Relaxed surfaces of Rh4B (Pm-3m)

Miller indices refer to the conventional cell with roughly a = 4.0 Å. A slab's termination, or an adsorbate's site, needn't be the most stable one. Unless it was free, the lattice is the bulk crystal's, which may come from another functional.

A (100) slab (2 B and 8 Rh atoms), relaxed in RPBE with the first 5 atoms held:
10
Lattice="4.0833 0 0 0 4.0833 0 0 0 20.465" pbc="T T F"
Rh 2.042 2.042 6.008
Rh 0 0 6.134
Rh 2.042 0 7.962
Rh 0 2.042 7.962
B 2.042 2.042 7.962
Rh 0 0 9.967
Rh 2.042 2.042 10.004
Rh 2.042 0 11.829
Rh 0 2.042 11.829
B 2.042 2.042 12.4

A (100) slab (2 B and 8 Rh atoms), relaxed in RPBE with the first 5 atoms held:
10
Lattice="4.0833 0 0 0 4.0833 0 0 0 20.465" pbc="T T F"
B 2.042 2.042 5.555
Rh 2.042 0 6.124
Rh 0 2.042 6.124
Rh 0 0 7.962
Rh 2.042 2.042 7.962
Rh 2.042 0 9.836
Rh 0 2.042 9.836
B 2.042 2.042 10.4
Rh 0 0 11.773
Rh 2.042 2.042 12.274

A (100) slab with N added as an adsorbate (4 B, 1 N and 16 Rh atoms), relaxed in RPBE with the first 10 atoms held:
21
Lattice="4.0833 4.0833 0 -4.0833 4.0833 0 0 0 20.465" pbc="T T F"
Rh -2.042 2.042 6.008
Rh 2.042 2.042 6.008
Rh 0 0 6.134
Rh 0 4.083 6.134
B -2.042 2.042 7.962
Rh 0 2.042 7.962
B 2.042 2.042 7.962
Rh -2.042 4.083 7.962
Rh 2.042 4.083 7.962
Rh 0 6.125 7.962
Rh 0.009 4.092 9.941
Rh 0.005 0.005 9.985
Rh 1.992 1.992 10.001
Rh -2.008 2.075 9.992
Rh 2.013 4.108 11.758
Rh 0.024 6.096 11.758
Rh 0.011 2.042 11.942
Rh -2.041 4.094 11.942
B 2.06 2.06 12.283
B 1.855 5.938 12.797
N -1.306 2.777 13.297

A (100) slab with O added as an adsorbate (4 B, 1 O and 16 Rh atoms), relaxed in RPBE with the first 10 atoms held:
21
Lattice="4.0833 4.0833 0 -4.0833 4.0833 0 0 0 20.465" pbc="T T F"
Rh -2.042 2.042 6.008
Rh 2.042 2.042 6.008
Rh 0 0 6.134
Rh 0 4.083 6.134
B -2.042 2.042 7.962
Rh 0 2.042 7.962
B 2.042 2.042 7.962
Rh -2.042 4.083 7.962
Rh 2.042 4.083 7.962
Rh 0 6.125 7.962
Rh -0.008 0.008 9.966
Rh -1.984 1.984 10.017
Rh 1.999 2.084 9.991
Rh -0.017 4.101 9.95
Rh -2.045 4.136 11.762
Rh -0.053 6.128 11.762
Rh -0.075 2.091 11.878
Rh 1.993 4.158 11.878
B -2.095 2.095 12.32
B -1.891 5.974 12.806
O 1.398 2.685 13.498

A (100) slab with O added as an adsorbate (4 B, 1 O and 16 Rh atoms), relaxed in RPBE with the first 10 atoms held:
21
Lattice="4.0833 4.0833 0 -4.0833 4.0833 0 0 0 20.465" pbc="T T F"
Rh -2.042 2.042 6.008
Rh 2.042 2.042 6.008
Rh 0 0 6.134
Rh 0 4.083 6.134
B -2.042 2.042 7.962
Rh 0 2.042 7.962
B 2.042 2.042 7.962
Rh -2.042 4.083 7.962
Rh 2.042 4.083 7.962
Rh 0 6.125 7.962
Rh -1.983 2.042 10.005
Rh 1.992 2.042 9.996
Rh -0.018 4.074 9.97
Rh 4.065 4.093 9.97
Rh -2.076 4.057 11.791
Rh 2.007 4.11 11.791
Rh -0.081 6.125 11.772
Rh -0.059 2.042 11.892
B 1.985 6.125 12.302
B -1.818 6.125 12.881
O 1.265 2.042 13.7

A (100) slab with O added as an adsorbate (4 B, 1 O and 16 Rh atoms), relaxed in RPBE with the first 10 atoms held:
21
Lattice="4.0833 4.0833 0 -4.0833 4.0833 0 0 0 20.465" pbc="T T F"
Rh -2.042 2.042 6.008
Rh 2.042 2.042 6.008
Rh 0 0 6.134
Rh 0 4.083 6.134
B -2.042 2.042 7.962
Rh 0 2.042 7.962
B 2.042 2.042 7.962
Rh -2.042 4.083 7.962
Rh 2.042 4.083 7.962
Rh 0 6.125 7.962
Rh 0 0 9.995
Rh -2.042 2.042 9.994
Rh 2.042 2.042 9.999
Rh 0 4.083 9.995
Rh 0.022 2.042 11.814
Rh -2.042 4.105 11.814
Rh 2.042 4.061 11.814
Rh -0.022 6.125 11.814
B -2.042 2.042 12.233
B 2.042 2.042 12.972
O 2.042 2.042 14.229

A (100) slab (4 B and 16 Rh atoms), relaxed in RPBE with the first 10 atoms held:
20
Lattice="4.0833 4.0833 0 -4.0833 4.0833 0 0 0 20.465" pbc="T T F"
Rh -2.042 2.042 6.008
Rh 2.042 2.042 6.008
Rh 0 0 6.134
Rh 0 4.083 6.134
B -2.042 2.042 7.962
Rh 0 2.042 7.962
B 2.042 2.042 7.962
Rh -2.042 4.083 7.962
Rh 2.042 4.083 7.962
Rh 0 6.125 7.962
Rh 0 0 9.966
Rh -2.041 2.041 10.004
Rh 2.042 2.041 10.004
Rh 0.001 4.083 9.966
Rh 0.002 2.041 11.831
Rh -2.041 4.084 11.829
Rh 2.042 4.082 11.831
Rh 0 6.124 11.829
B -2.041 2.041 12.398
B -2.041 6.124 12.405
